Relaxed structures from a DFT study of a Si dangling bond (backed by three Si, a centre of the Pb family) near the interface of SiO2 on Si0.75Ge0.25(110) strained to Si

They can include metastable forms and reference structures, such as a clean host or a free molecule. Learned potentials proposed many of the starting structures, and made any amorphous part.

A periodic cell (Ge24H5O73Si128, net moment 1 μB), relaxed in HSE06:
230
Lattice="10.8886 0 0 0 11.5491 0 -0.1192 0.8476 31.2664" pbc="T T T"
Si 1.5 0.325 0.642
Si 1.511 4.098 0.554
Si 7.966 6.083 0.641
Si 7.936 2.17 0.654
Si 2.863 6.042 0.684
Si 1.467 7.905 0.667
Si 2.73 9.885 0.728
Si 2.903 2.207 0.789
Si 8.066 9.943 0.812
Si 6.63 0.226 0.867
Si 6.685 4.141 0.853
Si 6.709 8.039 0.852
Si 0.003 0.308 2.517
Si 9.497 2.208 2.47
Si 0.018 4.126 2.461
Si 9.494 6.027 2.472
Ge 0.013 7.955 2.58
Si 9.539 9.93 2.621
Si 4.026 6.051 2.719
Si 3.99 9.91 2.711
Si 5.348 0.253 2.796
Si 4.05 2.186 2.799
Ge 5.404 4.129 2.826
Ge 5.393 7.998 2.804
Si 1.234 0.273 4.549
Si 8.16 2.197 4.472
Si 1.283 4.166 4.491
Si 8.203 6.047 4.498
Si 6.786 0.294 4.625
Ge 2.609 2.203 4.65
Si 2.667 6.051 4.607
Si 1.298 7.946 4.618
Ge 2.643 9.906 4.648
Ge 8.185 9.908 4.604
Si 6.861 4.134 4.67
Si 6.827 7.947 4.678
Si 10.849 0.246 6.513
Ge 9.466 2.172 6.484
Ge -0.021 4.155 6.496
Si 4.082 6.046 6.504
Si 9.497 6.093 6.466
Si 5.459 0.26 6.564
Ge 4.077 2.211 6.591
Si 5.471 4.149 6.56
Si 5.434 7.974 6.573
Si 10.862 7.984 6.554
Si 4.084 9.902 6.569
Si 9.512 9.892 6.582
Ge 8.122 6.067 8.421
Ge 1.346 0.269 8.471
Si 6.792 0.268 8.491
Si 2.701 2.224 8.529
Si 8.124 2.192 8.469
Si 1.335 4.109 8.48
Si 6.774 4.104 8.494
Ge 2.717 6.054 8.472
Si 1.338 8.001 8.476
Si 6.747 8.011 8.525
Si 2.74 9.876 8.503
Si 8.145 9.901 8.496
Si 9.488 2.189 10.391
Si -0.013 4.086 10.406
Si 4.077 6.09 10.427
Ge 9.545 6.066 10.394
Si 0.018 8.025 10.429
Si 9.512 9.903 10.409
Si -0.037 11.822 10.435
Ge 5.405 11.817 10.444
Si 4.011 2.205 10.459
Ge 5.416 4.127 10.458
Si 5.43 7.99 10.479
Si 4.036 9.863 10.469
Si 8.132 2.195 12.318
Si 1.319 4.102 12.344
Ge 2.676 6.068 12.349
Si 2.676 2.189 12.382
Si 6.782 4.095 12.411
Ge 8.136 6.055 12.381
Si 1.309 8.027 12.401
Si 6.744 7.995 12.434
Si 2.71 9.903 12.415
Ge 8.162 9.902 12.383
Si 1.345 11.806 12.351
Si 6.775 11.839 12.401
Ge 9.523 2.219 14.248
Si 4.053 2.173 14.286
Si 5.422 4.072 14.325
Si 0.013 4.155 14.29
Ge 4.102 6.071 14.328
Si 9.538 6.068 14.299
Si -0.023 7.984 14.346
Ge 0.02 11.782 14.342
Si 5.416 11.829 14.321
Si 5.429 8.039 14.392
Si 4.033 9.923 14.384
Si 9.489 9.865 14.37
Si 1.462 4.101 16.144
Si 2.78 2.169 16.25
Ge 8.083 6.059 16.185
Si 6.757 11.828 16.248
Ge 8.202 2.194 16.268
Si 6.746 4.093 16.251
Si 2.729 6.037 16.261
Si 8.082 9.91 16.254
Si 1.359 11.85 16.328
Ge 1.305 7.975 16.359
Si 6.695 8.023 16.386
Si 2.711 9.925 16.369
Si 9.522 5.938 18.044
Si 4.157 2.184 18.14
Si 0.199 4.197 18.063
Si 9.676 2.33 18.172
Si 5.45 4.113 18.222
Si 4.038 5.989 18.198
Si 10.657 7.978 18.243
Si 9.412 9.979 18.164
Si 5.45 11.789 18.208
Si -0.026 11.817 18.251
Si 5.287 7.947 18.363
Si 3.996 9.973 18.373
O 8.604 5.498 19.344
O 8.647 2.753 19.386
O 1.057 4.338 19.478
O 6.429 11.73 19.528
O 6.397 4.096 19.574
O 3.115 5.977 19.556
O 8.531 10.127 19.552
O 0.863 11.593 19.617
O 3.124 10.275 19.75
O 6.091 7.683 19.797
Si 7.972 4.125 19.925
Si 1.92 5.338 20.421
Si 0.283 7.927 20.52
Si 7.426 10.869 20.458
Si 1.772 10.655 20.573
O 1.023 6.554 20.989
O 1.076 9.26 20.984
H 9.855 7.955 21.182
Si 6.116 8.197 21.324
O 6.658 9.719 21.293
O 8.266 4.135 21.486
O 8.076 11.904 21.511
O 2.504 4.52 21.671
O 1.957 11.465 21.948
O 4.641 8.228 22.004
O 6.997 7.225 22.293
O 3.079 2.107 22.577
O 4.949 3.97 22.573
Si 3.354 3.689 22.734
Si 8.72 4.601 22.941
Si 7.7 0.832 23.008
O 6.611 2.013 23.02
O 9.184 6.159 23.013
Si 2.076 0.982 23.153
O 9.954 3.712 23.449
Si 8.106 7.276 23.49
O 0.7 1.687 23.635
Si 6.081 3.415 23.602
Si 4.458 8.346 23.608
O 8.428 8.867 23.663
O 9.032 1.267 23.781
O 7.361 4.383 23.814
O 7.019 11.158 23.777
O 3.23 9.304 23.978
Si 10.205 2.288 24.18
O 4.108 6.88 24.216
O 5.838 8.914 24.249
O 2.938 4.055 24.264
Si 7.239 9.712 24.411
O 2.682 11.788 24.461
H 0.402 9.199 24.823
O 0.807 10.065 24.834
O 5.341 3.277 25.044
Si 2.402 10.276 24.971
O 7.841 6.853 25.052
Si 3.895 3.806 25.555
Si 3.607 6.707 25.749
O 10.118 2.541 25.785
O 2.006 6.966 25.864
O 7.604 9.936 25.966
O 10.296 7.155 26.141
O 9.072 4.887 26.342
O 4.004 5.241 26.301
Si 8.816 6.48 26.293
O 3.26 2.697 26.523
O 2.889 10.032 26.502
H 6.671 12.265 26.479
O 4.374 7.847 26.585
Si 0.811 7.045 26.946
Si 9.47 3.447 26.959
Si 6.782 10.9 26.991
O 5.329 10.269 27.196
Si 4.087 9.276 27.284
O 8.144 2.811 27.646
O 8.139 7.04 27.644
O 1.393 1.316 27.819
O 0.892 5.781 27.916
O 1.01 8.322 27.899
Si 2.663 2.296 27.955
O 10.495 3.603 28.203
O 7.502 10.902 28.435
O 9.887 12.041 28.574
O 2.187 3.645 28.718
O 9.695 9.445 28.734
O 3.764 1.513 28.846
Si 0.806 4.473 28.831
O 3.869 8.888 28.844
O 7.391 4.963 28.943
Si 7.47 3.367 29.011
Si 7.431 6.559 29.006
Si 0.558 12.132 28.985
O 5.949 2.856 29.103
O 5.925 7.149 29.094
Si 0.368 9.197 29.075
O 1.127 10.624 29.148
Si 8.944 10.83 29.104
Si 4.811 2.084 29.932
Si 4.77 7.994 29.855
O 8.319 2.931 30.332
O 8.316 6.99 30.305
O 0.679 1.332 30.415
O 0.563 4.86 30.382
O 0.493 8.527 30.536
O 3.782 6.993 30.661
O 8.843 10.919 30.707
O 5.518 0.924 30.805
O 3.996 3.062 30.928
O 5.516 9.001 30.871
H 3.561 10.751 30.861
H 5.588 5.031 31.006

A periodic cell (Ge24H5O73Si128, charge -1), relaxed in HSE06:
230
Lattice="10.8886 0 0 0 11.5491 0 -0.1192 0.8476 31.2664" pbc="T T T"
Si 1.512 4.098 0.548
Si 1.503 0.326 0.642
Si 7.97 6.085 0.636
Si 7.94 2.171 0.652
Si 2.865 6.043 0.683
Si 1.469 7.906 0.665
Si 2.733 9.886 0.729
Si 2.906 2.209 0.787
Si 6.712 8.04 0.849
Si 8.068 9.944 0.809
Si 6.631 0.228 0.866
Si 6.689 4.142 0.851
Si 0.006 0.308 2.517
Si 9.5 2.208 2.47
Si 0.022 4.127 2.458
Si 9.496 6.028 2.469
Ge 0.017 7.955 2.58
Si 9.541 9.931 2.62
Si 4.028 6.052 2.718
Si 3.994 9.911 2.712
Si 5.351 0.254 2.795
Si 4.052 2.187 2.798
Ge 5.409 4.13 2.825
Ge 5.397 7.998 2.803
Si 8.165 2.198 4.474
Si 1.286 4.166 4.492
Si 8.207 6.047 4.499
Si 1.238 0.274 4.551
Si 6.788 0.295 4.626
Si 2.671 6.051 4.609
Si 1.301 7.946 4.62
Ge 8.189 9.908 4.606
Ge 2.614 2.204 4.653
Si 6.864 4.134 4.672
Si 6.83 7.947 4.679
Ge 2.647 9.906 4.651
Si 10.855 0.246 6.517
Ge 9.469 2.172 6.488
Ge -0.016 4.155 6.501
Si 4.085 6.045 6.508
Si 9.5 6.093 6.47
Si 5.464 0.26 6.569
Ge 4.08 2.211 6.598
Si 5.475 4.149 6.563
Si -0.022 7.983 6.557
Si 5.438 7.973 6.577
Si 4.088 9.901 6.573
Si 9.515 9.892 6.585
Ge 8.128 6.065 8.428
Ge 1.35 0.269 8.479
Si 6.794 0.268 8.498
Si 2.707 2.224 8.539
Si 8.127 2.192 8.474
Si 1.339 4.108 8.487
Si 6.776 4.104 8.5
Ge 2.722 6.054 8.479
Si 1.341 8 8.482
Si 6.751 8.009 8.53
Si 2.745 9.875 8.509
Si 8.149 9.901 8.501
Si 9.492 2.189 10.397
Si -0.006 4.085 10.416
Si 4.081 6.089 10.437
Ge 9.549 6.064 10.405
Si 0.023 8.024 10.435
Si 9.516 9.902 10.416
Si -0.032 11.822 10.444
Si 4.011 2.204 10.474
Ge 5.421 4.126 10.467
Si 5.436 7.989 10.485
Si 4.041 9.863 10.476
Ge 5.41 11.818 10.455
Si 8.14 2.194 12.325
Si 2.687 2.187 12.406
Si 1.325 4.098 12.356
Si 6.785 4.092 12.421
Ge 2.68 6.066 12.36
Ge 8.142 6.051 12.393
Si 1.313 8.025 12.409
Si 6.751 7.994 12.441
Si 2.713 9.904 12.421
Ge 8.168 9.904 12.392
Si 1.35 11.808 12.361
Si 6.78 11.839 12.414
Si 4.041 2.17 14.33
Ge 9.531 2.216 14.255
Si 0.029 4.147 14.311
Si 5.425 4.059 14.333
Ge 4.107 6.062 14.338
Si 9.546 6.058 14.313
Si 5.422 11.838 14.334
Si -0.024 7.981 14.353
Si 5.426 8.038 14.394
Si 4.038 9.928 14.389
Si 9.496 9.869 14.38
Ge 0.035 11.784 14.359
Si 1.499 4.065 16.154
Ge 8.064 6.046 16.181
Si 8.067 9.921 16.249
Ge 8.192 2.19 16.262
Si 6.724 4.081 16.275
Si 2.728 6.029 16.271
Si 6.732 11.831 16.283
Si 1.397 11.884 16.332
Si 2.873 2.171 16.363
Ge 1.312 7.974 16.359
Si 6.695 8.021 16.383
Si 2.711 9.93 16.37
Si 9.516 5.931 18.029
Si 0.201 4.197 18.05
Si 9.409 9.987 18.149
Si 9.682 2.327 18.156
Si 5.389 3.983 18.216
Si 4.067 5.941 18.189
Si 10.649 7.978 18.236
Si -0.016 11.818 18.236
Si 5.381 11.908 18.218
Si 5.268 7.941 18.347
Si 4.016 10.003 18.361
Si 3.909 2.183 18.492
O 8.599 5.485 19.33
O 8.664 2.742 19.385
O 6.391 4.058 19.547
O 1.006 4.369 19.492
O 3.124 5.951 19.544
O 8.519 10.147 19.533
O 6.404 11.754 19.521
O 0.834 11.578 19.625
O 3.11 10.251 19.736
O 6.085 7.688 19.784
Si 7.956 4.109 19.897
Si 1.919 5.339 20.409
Si 7.404 10.889 20.426
Si 0.292 7.93 20.509
Si 1.771 10.653 20.56
O 1.053 6.574 20.992
O 1.067 9.267 21
H 9.863 7.942 21.175
Si 6.114 8.211 21.301
O 6.656 9.731 21.281
O 8.244 4.133 21.468
O 8.066 11.908 21.499
O 2.483 4.522 21.676
O 1.962 11.46 21.944
O 4.643 8.238 21.998
O 6.99 7.239 22.284
O 3.083 2.106 22.598
O 4.941 3.979 22.57
Si 3.346 3.692 22.721
Si 8.708 4.599 22.913
Si 7.691 0.834 22.99
O 6.599 2.012 23.019
O 9.176 6.156 23.001
Si 2.072 0.978 23.143
O 9.945 3.713 23.432
Si 8.102 7.278 23.472
O 0.693 1.682 23.627
Si 6.076 3.419 23.589
Si 4.464 8.349 23.598
O 8.431 8.867 23.659
O 9.021 1.27 23.771
O 7.358 4.384 23.804
O 7.018 11.161 23.773
O 3.232 9.3 23.979
Si 10.197 2.29 24.159
O 4.116 6.883 24.212
O 2.935 4.066 24.258
O 5.838 8.918 24.253
Si 7.242 9.715 24.399
O 2.666 11.786 24.464
H 0.446 9.167 24.641
O 0.809 10.024 24.859
O 5.341 3.285 25.039
O 7.839 6.855 25.04
Si 2.402 10.271 24.967
Si 3.894 3.812 25.541
Si 3.608 6.709 25.74
O 10.114 2.546 25.77
O 2.006 6.97 25.853
O 7.608 9.938 25.958
O 10.293 7.149 26.136
O 9.061 4.888 26.338
O 4 5.244 26.298
Si 8.81 6.481 26.28
O 3.262 2.702 26.515
O 2.898 10.042 26.5
H 6.663 12.264 26.471
O 4.369 7.845 26.586
Si 9.471 3.449 26.946
Si 0.81 7.051 26.933
Si 6.785 10.899 26.981
O 5.338 10.261 27.203
Si 4.088 9.277 27.281
O 8.15 2.809 27.645
O 8.134 7.042 27.634
O 1.399 1.318 27.816
Si 2.669 2.301 27.946
O 0.898 5.786 27.908
O 1.011 8.322 27.894
O 10.5 3.607 28.188
O 7.51 10.91 28.425
O 9.894 12.044 28.573
O 2.19 3.648 28.711
O 9.698 9.449 28.733
O 3.769 1.518 28.839
Si 0.809 4.478 28.82
O 3.868 8.889 28.842
O 7.396 4.964 28.94
Si 7.476 3.368 29.008
Si 7.432 6.56 28.998
Si 0.565 12.133 28.982
O 5.955 2.858 29.103
O 5.925 7.147 29.091
Si 0.372 9.198 29.069
O 1.132 10.625 29.142
Si 8.948 10.835 29.099
Si 4.814 2.087 29.929
Si 4.771 7.995 29.852
O 8.325 2.933 30.33
O 8.317 6.993 30.297
O 0.685 1.332 30.413
O 0.566 4.862 30.372
O 0.497 8.53 30.532
O 3.784 6.995 30.659
O 8.842 10.924 30.701
O 5.52 0.927 30.802
O 3.998 3.064 30.923
O 5.52 9.002 30.865
H 3.562 10.753 30.859
H 5.594 5.03 31.002

A periodic cell (Ge48H11O146Si256, charge +1), relaxed in HSE06:
461
Lattice="10.8886 11.5491 0 -10.8886 11.5491 0 -0.1192 0.8476 31.2664" pbc="T T T"
Si 1.512 4.099 0.555
Si -2.924 6.084 0.641
Si -9.39 11.873 0.641
Si 1.499 11.873 0.642
Si 1.512 15.647 0.557
Si -2.923 17.633 0.641
Si 2.863 6.043 0.683
Si 1.467 7.905 0.666
Si -8.16 9.884 0.725
Si 2.729 9.884 0.726
Si -2.954 13.719 0.654
Si 7.935 13.719 0.654
Si 2.863 17.591 0.683
Si 1.467 19.454 0.665
Si -2.825 9.943 0.812
Si 8.064 9.943 0.812
Si -7.987 13.755 0.788
Si 2.902 13.755 0.791
Si -4.18 8.039 0.851
Si 6.709 8.039 0.852
Si -4.259 11.776 0.867
Si 6.629 11.776 0.869
Si -4.203 15.69 0.851
Si 6.685 15.69 0.852
Si 0 0.308 2.515
Si -1.391 2.208 2.469
Si 0.017 4.127 2.46
Si -1.395 6.028 2.471
Si 0.001 11.857 2.517
Si -1.391 13.757 2.469
Si 0.017 15.676 2.462
Si -1.395 17.577 2.471
Ge 0.013 7.956 2.579
Si -1.35 9.93 2.62
Ge 0.013 19.505 2.579
Si -1.35 21.479 2.62
Si 4.027 6.05 2.717
Si -6.9 9.908 2.708
Si 3.989 9.909 2.71
Si 4.027 17.599 2.718
Ge -5.497 7.998 2.804
Ge 5.392 7.998 2.804
Si -5.544 11.8 2.794
Si 5.345 11.8 2.796
Si -6.839 13.733 2.797
Si 4.049 13.733 2.801
Ge -5.485 15.678 2.823
Ge 5.403 15.678 2.825
Si 1.283 4.167 4.488
Si -2.688 6.048 4.496
Si -9.655 11.821 4.546
Si 1.234 11.822 4.548
Si -2.73 13.747 4.469
Si 8.159 13.747 4.469
Si 1.283 15.715 4.491
Si -2.687 17.598 4.497
Si 2.666 6.051 4.604
Si 1.298 7.947 4.616
Ge -8.247 9.906 4.646
Ge -2.704 9.909 4.602
Ge 2.642 9.906 4.647
Ge 8.184 9.909 4.602
Si -4.103 11.843 4.62
Si 6.785 11.843 4.622
Ge -8.283 13.753 4.645
Si 2.666 17.6 4.605
Si 1.298 19.495 4.616
Si -4.062 7.948 4.677
Si 6.826 7.949 4.677
Ge 2.607 13.752 4.651
Si -4.028 15.684 4.667
Si 6.86 15.684 4.669
Si -0.041 0.245 6.509
Ge -1.424 2.17 6.479
Ge -0.024 4.154 6.491
Si 4.082 6.047 6.499
Si -1.393 6.093 6.463
Si -0.04 11.794 6.512
Ge -1.424 13.72 6.48
Ge -0.023 15.703 6.495
Si -1.392 17.642 6.463
Si 4.081 17.595 6.501
Si -5.456 7.974 6.57
Si -0.028 7.982 6.551
Si 5.432 7.975 6.571
Si -6.804 9.902 6.565
Si -1.377 9.891 6.58
Si 4.085 9.903 6.567
Si -5.43 11.809 6.558
Si 5.459 11.81 6.561
Ge -6.811 13.76 6.584
Ge 4.076 13.759 6.592
Si -5.42 15.698 6.554
Si 5.468 15.697 6.557
Si -0.028 19.532 6.551
Si -1.377 21.44 6.58
Ge -2.77 6.066 8.416
Ge -2.768 17.617 8.417
Si 1.334 4.112 8.472
Ge 2.715 6.056 8.466
Si -4.143 8.011 8.522
Si 1.337 8.003 8.472
Si 6.745 8.012 8.522
Si -8.151 9.875 8.497
Si -2.745 9.899 8.493
Si 2.739 9.877 8.5
Si 8.143 9.901 8.492
Ge -9.543 11.818 8.465
Si -4.096 11.817 8.483
Ge 1.346 11.82 8.469
Si 6.791 11.818 8.487
Si -2.766 13.741 8.466
Si 8.123 13.741 8.464
Si -8.19 13.774 8.519
Si 2.701 13.774 8.532
Si -4.114 15.655 8.487
Si 1.334 15.659 8.478
Si 6.773 15.653 8.491
Ge 2.716 17.603 8.469
Si 1.337 19.55 8.472
Si -1.401 2.19 10.385
Si -0.016 4.088 10.396
Ge -1.345 6.068 10.388
Si 4.077 6.095 10.42
Si 0.018 8.025 10.424
Si -1.375 9.904 10.405
Ge -5.488 11.813 10.432
Si -0.037 11.822 10.434
Ge 5.403 11.817 10.44
Si -1.4 13.739 10.387
Si -6.875 13.753 10.444
Si -0.012 15.636 10.405
Ge -5.476 15.679 10.448
Ge -1.341 17.615 10.387
Si 4.077 17.638 10.424
Si 0.018 19.575 10.425
Si -1.378 21.452 10.405
Si -0.04 23.37 10.425
Si -5.459 7.987 10.475
Si 5.43 7.993 10.475
Si -6.856 9.859 10.464
Si 4.033 9.865 10.467
Si 4.008 13.753 10.464
Ge 5.415 15.675 10.455
Si 1.315 4.109 12.333
Ge 2.672 6.074 12.339
Si -9.547 11.8 12.341
Si -2.757 13.744 12.312
Si 8.133 13.745 12.31
Si 1.318 15.651 12.345
Ge 2.676 17.616 12.345
Ge -2.752 6.055 12.374
Si -4.144 7.992 12.429
Si 1.304 8.032 12.4
Si 6.746 8 12.429
Si -8.184 9.898 12.409
Ge -2.726 9.899 12.379
Si 2.708 9.905 12.413
Ge 8.164 9.907 12.38
Si -4.11 11.836 12.383
Si 1.344 11.808 12.351
Si 6.775 11.84 12.396
Si -8.227 13.738 12.354
Si 2.677 13.738 12.391
Si -4.101 15.649 12.394
Si 6.783 15.645 12.406
Ge -2.751 17.611 12.373
Si 1.304 19.569 12.4
Ge -1.368 2.22 14.242
Si -6.818 13.724 14.231
Ge -1.359 13.769 14.235
Si 0.007 4.157 14.275
Si -1.357 6.07 14.298
Ge 4.102 6.083 14.316
Si -0.027 7.984 14.348
Si -5.478 11.819 14.296
Ge 0.022 11.781 14.345
Si 5.421 11.831 14.316
Si 4.056 13.723 14.295
Si -5.471 15.633 14.301
Si 5.426 15.62 14.32
Si 0.014 15.708 14.293
Si -1.358 17.611 14.297
Ge 4.1 17.613 14.324
Si -0.027 19.532 14.349
Ge 0.017 23.333 14.329
Si -5.458 8.029 14.388
Si 5.432 8.047 14.387
Si -6.857 9.911 14.377
Si -1.406 9.871 14.37
Si 4.033 9.928 14.381
Si -1.402 21.414 14.371
Si 1.453 4.126 16.133
Si 1.462 15.648 16.15
Ge -2.804 6.052 16.191
Si -4.12 11.842 16.206
Si 6.758 11.83 16.245
Si -8.144 13.72 16.179
Si -4.139 15.627 16.22
Ge -2.812 17.622 16.194
Si 2.732 6.048 16.25
Si -2.814 9.898 16.262
Si 8.084 9.917 16.258
Si -9.536 11.828 16.322
Si 1.363 11.854 16.33
Ge -2.667 13.745 16.269
Si 2.786 13.722 16.255
Ge 8.204 13.746 16.262
Si 6.742 15.64 16.252
Si 2.735 17.583 16.264
Si -4.2 8.012 16.387
Ge 1.303 7.986 16.36
Si 6.689 8.032 16.387
Si -8.177 9.916 16.361
Si 2.717 9.93 16.369
Ge 1.301 19.512 16.362
Si -6.501 13.734 17.82
Si -1.361 5.938 18.048
Si -1.37 17.484 18.049
Si 0.203 4.193 18.062
Si 0.198 15.748 18.069
Si -1.213 2.33 18.167
Si 4.021 6.026 18.199
Si -0.23 7.978 18.246
Si -1.478 9.979 18.168
Si -5.409 11.727 18.205
Si 5.461 11.802 18.205
Si 4.122 13.731 18.203
Si -1.206 13.876 18.184
Si -5.415 15.724 18.236
Si 5.456 15.652 18.224
Si 4.039 17.525 18.203
Si -0.233 19.524 18.247
Si -1.474 21.527 18.169
Si -0.023 11.811 18.253
Si -0.024 23.369 18.252
Si -5.597 7.93 18.372
Si 5.295 7.966 18.372
Si -6.91 9.944 18.377
Si 4.001 9.989 18.376
O -2.273 5.496 19.349
H 3.201 13.722 19.377
O -2.246 14.296 19.39
O 8.652 14.301 19.384
O -2.287 17.044 19.35
O 1.093 4.319 19.46
O -4.442 11.725 19.518
O 6.442 11.734 19.523
O 1.043 15.898 19.488
O 3.121 5.983 19.564
O -2.348 10.124 19.562
O 8.542 10.131 19.559
O -10.001 11.613 19.605
O 0.853 11.576 19.622
O -4.486 15.643 19.581
O 6.405 15.648 19.575
O 3.115 17.514 19.559
O -4.794 7.682 19.802
O 6.094 7.681 19.8
O -7.754 10.288 19.754
O 3.131 10.295 19.75
Si -2.91 4.123 19.932
Si -2.904 15.67 19.941
Si 1.922 5.332 20.423
Si 1.918 16.888 20.433
Si 0.285 7.926 20.525
Si -3.451 10.864 20.471
Si 7.431 10.874 20.462
Si 0.282 19.477 20.526
Si -9.114 10.665 20.575
Si 1.777 10.652 20.58
O 1.007 6.537 20.975
O 1.102 9.245 20.983
O 1.031 18.113 20.996
O 1.074 20.819 20.966
H -1.028 7.965 21.19
H -1.032 19.508 21.191
Si -4.773 8.194 21.333
Si 6.119 8.199 21.331
O -4.238 9.72 21.29
O 6.657 9.721 21.287
O -2.609 4.129 21.489
O -2.814 11.91 21.515
O 8.08 11.908 21.514
O -2.616 15.678 21.497
O 2.513 4.516 21.667
O 2.5 16.067 21.678
O -8.931 11.472 21.946
O -6.25 8.226 22.006
O 4.643 8.225 22.005
O 1.953 11.465 21.95
O -3.888 7.225 22.295
O -3.884 18.775 22.291
O -7.808 13.657 22.57
O 3.076 13.655 22.577
O -5.937 15.518 22.574
O 4.947 15.516 22.574
Si -7.531 15.238 22.741
Si 3.353 15.236 22.742
Si -2.166 4.602 22.947
O -1.703 6.16 23.012
Si -3.189 12.383 23.018
Si 7.703 12.383 23.013
O -4.279 13.563 23.022
O 6.615 13.565 23.021
Si -2.165 16.15 22.955
O -1.702 17.708 23.014
Si -8.812 12.535 23.158
Si 2.075 12.53 23.159
O -0.933 3.713 23.457
Si -2.779 7.276 23.495
O -0.931 15.26 23.458
Si -2.778 18.827 23.494
O 0.703 1.693 23.636
Si -6.433 8.345 23.613
Si 4.459 8.346 23.612
O 0.699 13.234 23.639
Si -4.807 14.965 23.609
Si 6.081 14.965 23.605
O -2.461 8.868 23.663
O -2.457 20.418 23.664
O -3.53 4.388 23.811
O -3.872 11.155 23.775
O 7.02 11.157 23.775
O -1.857 12.817 23.786
O 9.037 12.816 23.783
O -3.527 15.932 23.82
O -7.658 9.307 23.977
O 3.234 9.306 23.978
Si -0.682 2.289 24.187
O 4.108 6.879 24.216
O -5.049 8.911 24.246
O 5.844 8.91 24.245
Si -0.682 13.835 24.19
O 4.105 18.428 24.217
O 2.937 4.053 24.267
O 2.938 15.601 24.27
Si -3.65 9.71 24.415
Si 7.242 9.713 24.414
O -8.202 11.789 24.46
O 2.684 11.786 24.463
O 0.808 10.067 24.825
O 0.807 21.625 24.826
H 0.393 9.206 24.867
H 0.388 20.766 24.873
Si -8.487 10.278 24.974
Si 2.402 10.274 24.974
O -5.551 14.825 25.047
O 5.342 14.827 25.046
O -3.044 6.853 25.054
O -3.045 18.401 25.053
Si -6.995 15.355 25.562
Si 3.897 15.355 25.562
O -0.769 2.539 25.791
Si 3.609 6.709 25.752
O -0.77 14.088 25.793
Si 3.608 18.256 25.753
O 2.008 6.967 25.866
O 2.007 18.514 25.868
O -3.285 9.937 25.968
O 7.605 9.938 25.968
O -0.59 7.154 26.141
O -0.591 18.704 26.141
O -1.816 4.885 26.341
O 4.004 5.242 26.303
Si -2.07 6.479 26.296
O -1.815 16.435 26.341
O 4.007 16.791 26.304
Si -2.07 18.029 26.296
O -8.002 10.03 26.503
O 2.885 10.027 26.503
H -4.214 12.267 26.48
H 6.676 12.268 26.48
O -7.633 14.245 26.524
O 3.262 14.245 26.527
O -6.513 7.85 26.582
O 4.378 7.849 26.582
Si 0.812 7.044 26.948
Si 0.812 18.593 26.949
Si -1.419 3.447 26.964
Si -4.108 10.902 26.994
Si 6.781 10.903 26.993
Si -1.419 14.997 26.965
O -5.563 10.274 27.192
O 5.325 10.275 27.19
Si -6.802 9.277 27.285
Si 4.087 9.277 27.285
O -2.748 7.04 27.645
O -2.747 14.361 27.648
O 8.142 14.36 27.648
O -2.749 18.589 27.645
O -9.497 12.863 27.819
O 1.392 12.865 27.82
O 0.894 5.778 27.916
O 1.009 8.321 27.901
O 0.891 17.329 27.92
O 1.009 19.873 27.899
Si -8.228 13.843 27.958
Si 2.663 13.844 27.959
O -0.395 3.603 28.208
O -0.395 15.152 28.209
O -3.389 10.9 28.437
O 7.499 10.899 28.438
O -1.003 12.041 28.574
O 9.884 12.04 28.574
O 2.186 3.642 28.721
O -1.196 9.445 28.735
O 2.186 15.193 28.721
O -1.196 20.993 28.736
Si 0.806 4.472 28.834
O -7.019 8.888 28.844
O 3.871 8.889 28.844
O -7.125 13.06 28.847
Si 0.805 16.021 28.836
O -3.498 4.963 28.945
O 3.762 13.06 28.851
O -3.496 16.512 28.946
Si -3.458 6.559 29.007
Si -10.334 12.131 28.986
Si 0.557 12.131 28.985
Si -3.421 14.917 29.013
Si 7.467 14.916 29.013
Si -3.457 18.108 29.007
O -4.964 7.149 29.093
Si 0.366 9.196 29.077
Si -1.946 10.83 29.106
Si 8.942 10.829 29.105
O -4.942 14.407 29.103
O 5.947 14.405 29.105
O -4.964 18.698 29.094
Si 0.365 20.745 29.077
O 1.125 10.624 29.15
O 1.124 22.173 29.151
Si -6.119 7.994 29.855
Si 4.77 7.993 29.855
Si -6.078 13.632 29.932
Si 4.81 13.632 29.935
O -2.573 6.991 30.306
O -2.571 14.479 30.333
O 8.318 14.479 30.333
O -2.572 18.542 30.306
O 0.562 4.861 30.384
O -10.213 12.882 30.415
O 0.677 12.881 30.416
O 0.562 16.408 30.386
O 0.491 8.525 30.537
O 0.491 20.073 30.537
O 3.781 6.993 30.66
O -2.046 10.921 30.708
O 8.842 10.921 30.708
O 3.781 18.542 30.66
O -5.37 12.473 30.804
O 5.518 12.473 30.806
O -5.374 9 30.872
O 5.515 9 30.873
H -7.327 10.753 30.86
H 3.562 10.753 30.861
O -6.893 14.609 30.929
O 3.997 14.61 30.932
H -5.301 16.579 31.005
H 5.587 16.579 31.006
